Relaxed crystal structures

Ti4Fe5Co7 (P-43m), relaxed in r2SCAN:
{"group": "P-43m", "cell": {"a": 5.823}, "sites": [["Ti", "4e", 0.2501, 0.2501, 0.2501], ["Fe", "4e", 0.7509, 0.7509, 0.7509], ["Fe", "1a", 0, 0, 0], ["Co", "1b", 0.5, 0.5, 0.5], ["Co", "3c", 0, 0.5, 0.5], ["Co", "3d", 0.5, 0, 0]]}

TiFeCo2 (Pm-3m), relaxed in r2SCAN:
{"group": "Pm-3m", "cell": {"a": 5.829}, "sites": [["Ti", "1a", 0, 0, 0], ["Ti", "3d", 0.5, 0, 0], ["Fe", "1b", 0.5, 0.5, 0.5], ["Fe", "3c", 0, 0.5, 0.5], ["Co", "8g", 0.2562, 0.2562, 0.2562]]}

Ti4Fe3Co9 (Pm-3m), relaxed in r2SCAN:
{"group": "Pm-3m", "cell": {"a": 5.81}, "sites": [["Ti", "1a", 0, 0, 0], ["Ti", "3c", 0, 0.5, 0.5], ["Co", "1b", 0.5, 0.5, 0.5], ["Fe", "3d", 0.5, 0, 0], ["Co", "8g", 0.248, 0.248, 0.248]]}

Ti3Fe4Co8 (Pm-3m), relaxed in r2SCAN:
{"group": "Pm-3m", "cell": {"a": 5.739}, "sites": [["Ti", "3d", 0.5, 0, 0], ["Fe", "1b", 0.5, 0.5, 0.5], ["Fe", "3c", 0, 0.5, 0.5], ["Co", "8g", 0.2566, 0.2566, 0.2566]]}
